Relaxed surfaces of IrPd2Te2Sb (Pnma)

Miller indices refer to the conventional cell with roughly a = 5.7 Å, b = 4.1 Å, c = 21.4 Å. A slab's termination, or an adsorbate's site, needn't be the most stable one. Unless it was free, the lattice is the bulk crystal's, which may come from another functional.

A (001) slab (4 Ir, 8 Pd, 4 Sb and 8 Te atoms), relaxed in RPBE with the first 16 atoms held:
24
Lattice="4.1572 0 0 0 5.6981 0 0 0 35.1265" pbc="T T F"
Te 3.118 1.25 11.028
Ir 1.039 2.754 12.021
Pd 1.039 5.625 12.545
Sb 3.118 3.97 13.254
Sb 1.039 1.728 14.599
Pd 3.118 0.073 15.309
Ir 3.118 2.944 15.832
Te 1.039 4.448 16.826
Te 3.118 1.812 18.301
Pd 1.039 0.19 19.198
Pd 1.039 3.039 19.796
Te 3.118 4.661 20.693
Te 1.039 1.599 22.169
Ir 3.118 0.095 23.162
Pd 3.118 2.922 23.686
Sb 1.039 4.577 24.395
Te 1.039 1.035 7.229
Pd 3.118 2.549 8.302
Pd 3.118 5.43 8.629
Te 1.039 3.886 9.52
Sb 3.118 1.229 25.781
Pd 1.039 2.799 26.633
Ir 1.039 5.629 26.805
Te 3.118 4.285 27.957

A (001) slab (4 Ir, 8 Pd, 4 Sb and 8 Te atoms), relaxed in RPBE with the first 12 atoms held:
24
Lattice="4.1572 0 0 0 5.6981 0 0 0 35.1265" pbc="T T F"
Te 1.039 1.035 5.979
Pd 3.118 2.549 7.052
Pd 3.118 5.43 7.379
Te 1.039 3.886 8.27
Te 3.118 1.25 9.778
Ir 1.039 2.754 10.771
Pd 1.039 5.625 11.295
Sb 3.118 3.97 12.004
Sb 1.039 1.728 13.349
Pd 3.118 0.073 14.059
Ir 3.118 2.944 14.582
Te 1.039 4.448 15.576
Te 3.118 1.803 17.033
Pd 1.039 0.203 17.964
Pd 1.039 3.069 18.47
Te 3.118 4.657 19.472
Te 1.039 1.641 20.848
Ir 3.118 0.212 21.905
Pd 3.118 3.055 22.276
Sb 1.039 4.678 23.118
Sb 3.118 1.4 24.454
Pd 1.039 2.948 25.357
Ir 1.039 0.091 25.501
Te 3.118 4.469 26.657

A (001) slab with H added as an adsorbate (1 H, 8 Ir, 16 Pd, 8 Sb and 16 Te atoms), relaxed in RPBE with the first 24 atoms held:
49
Lattice="4.1572 5.6981 0 -4.1572 5.6981 0 0 0 35.1265" pbc="T T F"
Te -3.118 6.733 5.979
Te 1.039 6.733 5.979
Pd -1.039 2.549 7.052
Pd -1.039 8.247 7.052
Pd -1.039 5.43 7.379
Pd 3.118 5.43 7.379
Te 1.039 3.886 8.27
Te 1.039 9.584 8.27
Te -1.039 6.948 9.778
Te 3.118 6.948 9.778
Ir 1.039 2.754 10.771
Ir 1.039 8.452 10.771
Pd -3.118 5.625 11.295
Pd 1.039 5.625 11.295
Sb -1.039 3.97 12.004
Sb -1.039 9.668 12.004
Sb 1.039 1.728 13.349
Sb 1.039 7.426 13.349
Pd -1.039 5.771 14.059
Pd 3.118 5.771 14.059
Ir -1.039 2.944 14.582
Ir -1.039 8.642 14.582
Te -3.118 4.448 15.576
Te 1.039 4.448 15.576
Te -1.039 1.818 17.042
Te -1.039 7.516 17.042
Pd 1.039 5.913 17.947
Pd -3.118 5.906 17.962
Pd 1.039 3.079 18.481
Pd 1.039 8.77 18.502
Te -1.029 4.689 19.479
Te 3.108 4.689 19.479
Te 1.039 1.658 20.872
Te 1.039 7.405 20.908
Ir -1.03 5.931 21.908
Ir 3.109 5.931 21.908
Pd -1.045 3.078 22.306
Pd -1.033 8.776 22.306
Sb 1.039 4.687 23.148
Sb -3.118 4.709 23.155
Sb -1.03 7.089 24.468
Sb 3.109 7.089 24.468
Pd 1.039 2.97 25.365
Pd 1.039 8.696 25.368
Ir 1.039 5.797 25.538
Ir -3.118 5.832 25.666
Te -1.017 4.505 26.75
Te 3.096 4.505 26.75
H -3.118 6.944 26.858

A (001) slab with H added as an adsorbate (1 H, 8 Ir, 16 Pd, 8 Sb and 16 Te atoms), relaxed in RPBE with the first 24 atoms held:
49
Lattice="4.1572 5.6981 0 -4.1572 5.6981 0 0 0 35.1265" pbc="T T F"
Te -1.039 4.285 5.92
Te 3.118 4.285 5.92
Ir -3.118 5.629 7.071
Ir 1.039 5.629 7.071
Pd 1.039 2.799 7.244
Pd 1.039 8.497 7.244
Sb -1.039 6.927 8.095
Sb 3.118 6.927 8.095
Sb -3.118 4.577 9.481
Sb 1.039 4.577 9.481
Pd -1.039 2.922 10.191
Pd -1.039 8.62 10.191
Ir -1.039 5.793 10.714
Ir 3.118 5.793 10.714
Te 1.039 1.599 11.708
Te 1.039 7.297 11.708
Te -1.039 4.661 13.183
Te 3.118 4.661 13.183
Pd 1.039 3.039 14.08
Pd 1.039 8.737 14.08
Pd -3.118 5.888 14.678
Pd 1.039 5.888 14.678
Te -1.039 1.812 15.576
Te -1.039 7.51 15.576
Te -3.119 4.435 17.041
Te 1.041 4.435 17.041
Ir -1.039 2.944 18.05
Ir -1.039 8.643 18.057
Pd -1.039 5.779 18.545
Pd 3.118 5.772 18.552
Sb 1.037 1.721 19.287
Sb 1.042 7.419 19.287
Sb -1.039 3.993 20.605
Sb -1.039 9.68 20.623
Pd -3.116 5.636 21.371
Pd 1.038 5.636 21.371
Ir 1.016 2.764 21.874
Ir 1.062 8.462 21.874
Te -1.039 6.999 22.83
Te 3.118 6.976 22.864
Te 0.983 4.001 24.304
Te 1.096 9.699 24.304
Pd -1.039 5.64 25.246
Pd 3.118 5.54 25.362
Pd -1.039 2.667 25.57
Pd -1.039 8.447 25.678
H -1.039 9.956 26.52
Te -3.102 6.935 26.706
Te 1.023 6.935 26.706

A (001) slab with S added as an adsorbate (8 Ir, 16 Pd, 1 S, 8 Sb and 16 Te atoms), relaxed in RPBE with the first 24 atoms held:
49
Lattice="4.1572 5.6981 0 -4.1572 5.6981 0 0 0 35.1265" pbc="T T F"
Te -3.118 6.733 5.979
Te 1.039 6.733 5.979
Pd -1.039 2.549 7.052
Pd -1.039 8.247 7.052
Pd -1.039 5.43 7.379
Pd 3.118 5.43 7.379
Te 1.039 3.886 8.27
Te 1.039 9.584 8.27
Te -1.039 6.948 9.778
Te 3.118 6.948 9.778
Ir 1.039 2.754 10.771
Ir 1.039 8.452 10.771
Pd -3.118 5.625 11.295
Pd 1.039 5.625 11.295
Sb -1.039 3.97 12.004
Sb -1.039 9.668 12.004
Sb 1.039 1.728 13.349
Sb 1.039 7.426 13.349
Pd -1.039 5.771 14.059
Pd 3.118 5.771 14.059
Ir -1.039 2.944 14.582
Ir -1.039 8.642 14.582
Te -3.118 4.448 15.576
Te 1.039 4.448 15.576
Te -1.044 1.817 17.047
Te -1.035 7.515 17.047
Pd -3.118 5.91 17.942
Pd 1.039 5.889 17.957
Pd 1.04 3.058 18.532
Pd 1.039 8.756 18.513
Te -1.05 4.683 19.474
Te 3.129 4.683 19.474
Te 1.039 1.65 20.915
Te 1.038 7.336 20.908
Ir -1.046 5.883 21.941
Ir 3.124 5.883 21.941
Pd -0.974 3.037 22.328
Pd -1.105 8.735 22.329
Sb -3.118 4.626 23.157
Sb 1.039 4.698 23.232
Sb -1.091 7.036 24.455
Sb 3.167 7.037 24.453
Pd 1.036 8.631 25.32
Pd 1.036 2.973 25.407
Ir -3.118 5.738 25.577
Ir 1.038 5.832 25.799
Te -1.06 4.425 26.769
Te 3.137 4.426 26.768
S 1.042 7.418 27.432

A (001) slab with S added as an adsorbate (8 Ir, 16 Pd, 1 S, 8 Sb and 16 Te atoms), relaxed in RPBE with the first 24 atoms held:
49
Lattice="4.1572 5.6981 0 -4.1572 5.6981 0 0 0 35.1265" pbc="T T F"
Te -3.118 6.733 5.979
Te 1.039 6.733 5.979
Pd -1.039 2.549 7.052
Pd -1.039 8.247 7.052
Pd -1.039 5.43 7.379
Pd 3.118 5.43 7.379
Te 1.039 3.886 8.27
Te 1.039 9.584 8.27
Te -1.039 6.948 9.778
Te 3.118 6.948 9.778
Ir 1.039 2.754 10.771
Ir 1.039 8.452 10.771
Pd -3.118 5.625 11.295
Pd 1.039 5.625 11.295
Sb -1.039 3.97 12.004
Sb -1.039 9.668 12.004
Sb 1.039 1.728 13.349
Sb 1.039 7.426 13.349
Pd -1.039 5.771 14.059
Pd 3.118 5.771 14.059
Ir -1.039 2.944 14.582
Ir -1.039 8.642 14.582
Te -3.118 4.448 15.576
Te 1.039 4.448 15.576
Te -1.039 1.813 17.04
Te -1.039 7.534 17.049
Pd -3.116 5.919 17.953
Pd 1.033 5.917 17.956
Pd 1.034 3.087 18.496
Pd 1.039 8.779 18.492
Te -1.05 4.702 19.452
Te 3.124 4.688 19.498
Te 1.028 1.696 20.886
Te 1.032 7.374 20.888
Ir -1.069 5.914 21.88
Ir 3.124 5.938 21.92
Pd -1.096 8.779 22.283
Pd -1.033 3.077 22.372
Sb -3.139 4.679 23.139
Sb 1.036 4.738 23.188
Sb -1.095 7.029 24.419
Sb 3.115 7.1 24.52
Pd 0.915 8.638 25.251
Pd 1.097 2.962 25.376
Ir -3.143 5.755 25.557
Ir 1.04 5.803 25.644
Te 3.148 4.392 26.707
Te -1.112 4.681 26.971
S 0.284 6.528 27.79

A (001) slab with S added as an adsorbate (8 Ir, 16 Pd, 1 S, 8 Sb and 16 Te atoms), relaxed in RPBE with the first 24 atoms held:
49
Lattice="4.1572 5.6981 0 -4.1572 5.6981 0 0 0 35.1265" pbc="T T F"
Te -3.118 6.733 5.979
Te 1.039 6.733 5.979
Pd -1.039 2.549 7.052
Pd -1.039 8.247 7.052
Pd -1.039 5.43 7.379
Pd 3.118 5.43 7.379
Te 1.039 3.886 8.27
Te 1.039 9.584 8.27
Te -1.039 6.948 9.778
Te 3.118 6.948 9.778
Ir 1.039 2.754 10.771
Ir 1.039 8.452 10.771
Pd -3.118 5.625 11.295
Pd 1.039 5.625 11.295
Sb -1.039 3.97 12.004
Sb -1.039 9.668 12.004
Sb 1.039 1.728 13.349
Sb 1.039 7.426 13.349
Pd -1.039 5.771 14.059
Pd 3.118 5.771 14.059
Ir -1.039 2.944 14.582
Ir -1.039 8.642 14.582
Te -3.118 4.448 15.576
Te 1.039 4.448 15.576
Te -1.04 1.828 17.048
Te -1.039 7.526 17.048
Pd -3.118 5.922 17.943
Pd 1.039 5.922 17.953
Pd 1.039 3.088 18.497
Pd 1.039 8.785 18.5
Te -1.051 4.708 19.471
Te 3.13 4.708 19.471
Te 1.039 1.727 20.904
Te 1.039 7.385 20.902
Ir -1.065 5.934 21.887
Ir 3.144 5.934 21.887
Pd -1.009 3.086 22.346
Pd -1.07 8.784 22.346
Sb -3.118 4.684 23.161
Sb 1.039 4.748 23.156
Sb -1.075 7.073 24.489
Sb 3.153 7.073 24.489
Pd 1.039 8.645 25.306
Pd 1.039 2.949 25.416
Ir -3.118 5.747 25.576
Ir 1.039 5.798 25.594
Te -1.037 4.471 26.818
Te 3.116 4.471 26.818
S 1.039 5.988 27.96
